Relaxed crystal structures

HfTiO4 (I-4m2), relaxed in r2SCAN:
{"group": "I-4m2", "cell": {"a": 3.889, "c": 10.081}, "sites": [["Hf", "2a", 0, 0, 0], ["Ti", "2c", 0, 0.5, 0.25], ["O", "4e", 0, 0, 0.2132], ["O", "4f", 0, 0.5, 0.0546]]}

NaHf4TiCo5Sb4Te2 (P3m1), relaxed in r2SCAN:
{"group": "P3m1", "cell": {"a": 4.221, "c": 21.653}, "sites": [["Te", "1b", "1/3", "2/3", 0], ["Co", "1c", "2/3", "1/3", 0.0462], ["Ti", "1a", 0, 0, 0.0811], ["Sb", "1c", "2/3", "1/3", 0.1589], ["Co", "1a", 0, 0, 0.1988], ["Hf", "1b", "1/3", "2/3", 0.2391], ["Sb", "1a", 0, 0, 0.3198], ["Co", "1b", "1/3", "2/3", 0.3617], ["Hf", "1c", "2/3", "1/3", 0.4012], ["Sb", "1b", "1/3", "2/3", 0.4819], ["Co", "1c", "2/3", "1/3", 0.5238], ["Hf", "1a", 0, 0, 0.5632], ["Sb", "1c", "2/3", "1/3", 0.6442], ["Co", "1a", 0, 0, 0.6833], ["Hf", "1b", "1/3", "2/3", 0.7275], ["Te", "1a", 0, 0, 0.8048], ["Na", "1c", "2/3", "1/3", 0.9035]]}

MgHf4TiCo5Sb5Te (P3m1), relaxed in r2SCAN:
{"group": "P3m1", "cell": {"a": 4.236, "c": 20.727}, "sites": [["Te", "1b", "1/3", "2/3", 0.0005], ["Co", "1c", "2/3", "1/3", 0.0448], ["Ti", "1a", 0, 0, 0.0846], ["Sb", "1c", "2/3", "1/3", 0.1642], ["Co", "1a", 0, 0, 0.2043], ["Hf", "1b", "1/3", "2/3", 0.248], ["Sb", "1a", 0, 0, 0.332], ["Co", "1b", "1/3", "2/3", 0.3739], ["Hf", "1c", "2/3", "1/3", 0.4167], ["Sb", "1b", "1/3", "2/3", 0.5007], ["Co", "1c", "2/3", "1/3", 0.5427], ["Hf", "1a", 0, 0, 0.5853], ["Sb", "1c", "2/3", "1/3", 0.6697], ["Co", "1a", 0, 0, 0.7095], ["Hf", "1b", "1/3", "2/3", 0.7567], ["Sb", "1a", 0, 0, 0.8363], ["Mg", "1c", "2/3", "1/3", 0.9081]]}

MgHf4TiCo5Sb5Te (P3m1), relaxed in r2SCAN:
{"group": "P3m1", "cell": {"a": 4.233, "c": 21.558}, "sites": [["Te", "1b", "1/3", "2/3", 0.006], ["Co", "1c", "2/3", "1/3", 0.0504], ["Ti", "1a", 0, 0, 0.0853], ["Sb", "1c", "2/3", "1/3", 0.1636], ["Co", "1a", 0, 0, 0.2028], ["Hf", "1b", "1/3", "2/3", 0.2437], ["Sb", "1a", 0, 0, 0.3246], ["Co", "1b", "1/3", "2/3", 0.366], ["Hf", "1c", "2/3", "1/3", 0.4061], ["Sb", "1b", "1/3", "2/3", 0.487], ["Co", "1c", "2/3", "1/3", 0.5284], ["Hf", "1a", 0, 0, 0.5684], ["Sb", "1c", "2/3", "1/3", 0.6495], ["Co", "1a", 0, 0, 0.689], ["Hf", "1b", "1/3", "2/3", 0.7321], ["Sb", "1a", 0, 0, 0.811], ["Mg", "1b", "1/3", "2/3", 0.878]]}

LiHf4TiCo5Sb4Te2 (P3m1), relaxed in r2SCAN:
{"group": "P3m1", "cell": {"a": 4.215, "c": 21.044}, "sites": [["Te", "1b", "1/3", "2/3", 0], ["Co", "1c", "2/3", "1/3", 0.0475], ["Ti", "1a", 0, 0, 0.0841], ["Sb", "1c", "2/3", "1/3", 0.1639], ["Co", "1a", 0, 0, 0.205], ["Hf", "1b", "1/3", "2/3", 0.2467], ["Sb", "1a", 0, 0, 0.3297], ["Co", "1b", "1/3", "2/3", 0.3728], ["Hf", "1c", "2/3", "1/3", 0.4136], ["Sb", "1b", "1/3", "2/3", 0.4966], ["Co", "1c", "2/3", "1/3", 0.5398], ["Hf", "1a", 0, 0, 0.5804], ["Sb", "1c", "2/3", "1/3", 0.6639], ["Co", "1a", 0, 0, 0.7043], ["Hf", "1b", "1/3", "2/3", 0.7496], ["Te", "1a", 0, 0, 0.8296], ["Li", "1c", "2/3", "1/3", 0.9179]]}

CaHf4TiCo4NiSb6 (P3m1), relaxed in r2SCAN:
{"group": "P3m1", "cell": {"a": 4.248, "c": 21.328}, "sites": [["Sb", "1b", "1/3", "2/3", 0], ["Ni", "1c", "2/3", "1/3", 0.0447], ["Ti", "1a", 0, 0, 0.0818], ["Sb", "1c", "2/3", "1/3", 0.1605], ["Co", "1a", 0, 0, 0.1978], ["Hf", "1b", "1/3", "2/3", 0.2412], ["Sb", "1a", 0, 0, 0.3226], ["Co", "1b", "1/3", "2/3", 0.3623], ["Hf", "1c", "2/3", "1/3", 0.4047], ["Sb", "1b", "1/3", "2/3", 0.4861], ["Co", "1c", "2/3", "1/3", 0.5259], ["Hf", "1a", 0, 0, 0.568], ["Sb", "1c", "2/3", "1/3", 0.6499], ["Co", "1a", 0, 0, 0.6874], ["Hf", "1b", "1/3", "2/3", 0.7346], ["Sb", "1a", 0, 0, 0.81], ["Ca", "1c", "2/3", "1/3", 0.8984]]}

CaHf4TiCo4PtSb6 (P3m1), relaxed in r2SCAN:
{"group": "P3m1", "cell": {"a": 4.28, "c": 21.495}, "sites": [["Sb", "1b", "1/3", "2/3", 0], ["Pt", "1c", "2/3", "1/3", 0.0531], ["Ti", "1a", 0, 0, 0.0926], ["Sb", "1c", "2/3", "1/3", 0.1747], ["Co", "1a", 0, 0, 0.2095], ["Hf", "1b", "1/3", "2/3", 0.2525], ["Sb", "1a", 0, 0, 0.3331], ["Co", "1b", "1/3", "2/3", 0.372], ["Hf", "1c", "2/3", "1/3", 0.4138], ["Sb", "1b", "1/3", "2/3", 0.4945], ["Co", "1c", "2/3", "1/3", 0.5334], ["Hf", "1a", 0, 0, 0.575], ["Sb", "1c", "2/3", "1/3", 0.6561], ["Co", "1a", 0, 0, 0.6926], ["Hf", "1b", "1/3", "2/3", 0.7395], ["Sb", "1a", 0, 0, 0.814], ["Ca", "1c", "2/3", "1/3", 0.9009]]}

CaHf5TiTaCo7Sb8 (R3m), relaxed in r2SCAN:
{"group": "R3m", "cell": {"a": 4.232, "c": 84.806}, "sites": [["Sb", "3a", 0, 0, 0.3333], ["Co", "3a", 0, 0, 0.6792], ["Ta", "3a", 0, 0, 0.0207], ["Sb", "3a", 0, 0, 0.7082], ["Co", "3a", 0, 0, 0.0505], ["Ti", "3a", 0, 0, 0.3943], ["Sb", "3a", 0, 0, 0.0803], ["Co", "3a", 0, 0, 0.4234], ["Hf", "3a", 0, 0, 0.7675], ["Sb", "3a", 0, 0, 0.4547], ["Co", "3a", 0, 0, 0.7982], ["Hf", "3a", 0, 0, 0.1421], ["Sb", "3a", 0, 0, 0.8293], ["Co", "3a", 0, 0, 0.1728], ["Hf", "3a", 0, 0, 0.5167], ["Sb", "3a", 0, 0, 0.2039], ["Co", "3a", 0, 0, 0.5474], ["Hf", "3a", 0, 0, 0.8913], ["Sb", "3a", 0, 0, 0.5785], ["Co", "3a", 0, 0, 0.9214], ["Hf", "3a", 0, 0, 0.2666], ["Sb", "3a", 0, 0, 0.9523], ["Ca", "3a", 0, 0, 0.6413]]}

MgHf5TiNbCo7Sb8 (R3m), relaxed in r2SCAN:
{"group": "R3m", "cell": {"a": 4.226, "c": 83.233}, "sites": [["Sb", "3a", 0, 0, 0.3333], ["Co", "3a", 0, 0, 0.6793], ["Nb", "3a", 0, 0, 0.0215], ["Sb", "3a", 0, 0, 0.7092], ["Co", "3a", 0, 0, 0.0519], ["Ti", "3a", 0, 0, 0.3958], ["Sb", "3a", 0, 0, 0.0822], ["Co", "3a", 0, 0, 0.4255], ["Hf", "3a", 0, 0, 0.7698], ["Sb", "3a", 0, 0, 0.4574], ["Co", "3a", 0, 0, 0.8011], ["Hf", "3a", 0, 0, 0.1452], ["Sb", "3a", 0, 0, 0.8328], ["Co", "3a", 0, 0, 0.1765], ["Hf", "3a", 0, 0, 0.5207], ["Sb", "3a", 0, 0, 0.2082], ["Co", "3a", 0, 0, 0.552], ["Hf", "3a", 0, 0, 0.896], ["Sb", "3a", 0, 0, 0.5837], ["Co", "3a", 0, 0, 0.9269], ["Hf", "3a", 0, 0, 0.2721], ["Sb", "3a", 0, 0, 0.9586], ["Mg", "3a", 0, 0, 0.6441]]}

CaHf5TiTaCo7Sb8 (R3m), relaxed in PBEsol:
{"group": "R3m", "cell": {"a": 4.205, "c": 84.238}, "sites": [["Sb", "3a", 0, 0, 0.3333], ["Co", "3a", 0, 0, 0.679], ["Ta", "3a", 0, 0, 0.0208], ["Sb", "3a", 0, 0, 0.7081], ["Co", "3a", 0, 0, 0.0509], ["Hf", "3a", 0, 0, 0.3952], ["Sb", "3a", 0, 0, 0.0824], ["Co", "3a", 0, 0, 0.4259], ["Hf", "3a", 0, 0, 0.7698], ["Sb", "3a", 0, 0, 0.457], ["Co", "3a", 0, 0, 0.8006], ["Hf", "3a", 0, 0, 0.1444], ["Sb", "3a", 0, 0, 0.8319], ["Co", "3a", 0, 0, 0.1748], ["Ti", "3a", 0, 0, 0.5182], ["Sb", "3a", 0, 0, 0.2044], ["Co", "3a", 0, 0, 0.5475], ["Hf", "3a", 0, 0, 0.8917], ["Sb", "3a", 0, 0, 0.579], ["Co", "3a", 0, 0, 0.9219], ["Hf", "3a", 0, 0, 0.2671], ["Sb", "3a", 0, 0, 0.9528], ["Ca", "3a", 0, 0, 0.6416]]}

CaHf6TiCo6PtSb7As (R3m), relaxed in r2SCAN:
{"group": "R3m", "cell": {"a": 4.255, "c": 84.576}, "sites": [["Sb", "3a", 0, 0, 0.3333], ["Pt", "3a", 0, 0, 0.6804], ["Ti", "3a", 0, 0, 0.0237], ["Sb", "3a", 0, 0, 0.7113], ["Co", "3a", 0, 0, 0.0537], ["Hf", "3a", 0, 0, 0.3979], ["Sb", "3a", 0, 0, 0.0851], ["Co", "3a", 0, 0, 0.4285], ["Hf", "3a", 0, 0, 0.7724], ["Sb", "3a", 0, 0, 0.4596], ["Co", "3a", 0, 0, 0.803], ["Hf", "3a", 0, 0, 0.1469], ["Sb", "3a", 0, 0, 0.8342], ["Co", "3a", 0, 0, 0.1775], ["Hf", "3a", 0, 0, 0.5215], ["Sb", "3a", 0, 0, 0.2087], ["Co", "3a", 0, 0, 0.5521], ["Hf", "3a", 0, 0, 0.8959], ["Sb", "3a", 0, 0, 0.5833], ["Co", "3a", 0, 0, 0.9261], ["Hf", "3a", 0, 0, 0.2717], ["As", "3a", 0, 0, 0.9547], ["Ca", "3a", 0, 0, 0.641]]}

CaHf5TiTaCo7Sb7As (R3m), relaxed in PBEsol:
{"group": "R3m", "cell": {"a": 4.185, "c": 83.595}, "sites": [["Sb", "3a", 0, 0, 0.3333], ["Co", "3a", 0, 0, 0.6793], ["Ta", "3a", 0, 0, 0.0212], ["Sb", "3a", 0, 0, 0.7086], ["Co", "3a", 0, 0, 0.0518], ["Hf", "3a", 0, 0, 0.3961], ["Sb", "3a", 0, 0, 0.0834], ["Co", "3a", 0, 0, 0.4271], ["Hf", "3a", 0, 0, 0.7712], ["Sb", "3a", 0, 0, 0.4586], ["Co", "3a", 0, 0, 0.8023], ["Hf", "3a", 0, 0, 0.1463], ["Sb", "3a", 0, 0, 0.8337], ["Co", "3a", 0, 0, 0.1774], ["Hf", "3a", 0, 0, 0.5215], ["Sb", "3a", 0, 0, 0.2089], ["Co", "3a", 0, 0, 0.5526], ["Hf", "3a", 0, 0, 0.8965], ["Sb", "3a", 0, 0, 0.5843], ["Co", "3a", 0, 0, 0.927], ["Ti", "3a", 0, 0, 0.2721], ["As", "3a", 0, 0, 0.9547], ["Ca", "3a", 0, 0, 0.6408]]}

CaHf5TiTaCo7Sb7As (R3m), relaxed in r2SCAN:
{"group": "R3m", "cell": {"a": 4.209, "c": 84.237}, "sites": [["Sb", "3a", 0, 0, 0.3333], ["Co", "3a", 0, 0, 0.6794], ["Ta", "3a", 0, 0, 0.0212], ["Sb", "3a", 0, 0, 0.7085], ["Co", "3a", 0, 0, 0.0516], ["Hf", "3a", 0, 0, 0.3959], ["Sb", "3a", 0, 0, 0.0832], ["Co", "3a", 0, 0, 0.4269], ["Hf", "3a", 0, 0, 0.7709], ["Sb", "3a", 0, 0, 0.4583], ["Co", "3a", 0, 0, 0.8019], ["Hf", "3a", 0, 0, 0.146], ["Sb", "3a", 0, 0, 0.8333], ["Co", "3a", 0, 0, 0.177], ["Hf", "3a", 0, 0, 0.521], ["Sb", "3a", 0, 0, 0.2084], ["Co", "3a", 0, 0, 0.5521], ["Hf", "3a", 0, 0, 0.8959], ["Sb", "3a", 0, 0, 0.5837], ["Co", "3a", 0, 0, 0.9264], ["Ti", "3a", 0, 0, 0.2716], ["As", "3a", 0, 0, 0.9541], ["Ca", "3a", 0, 0, 0.6405]]}
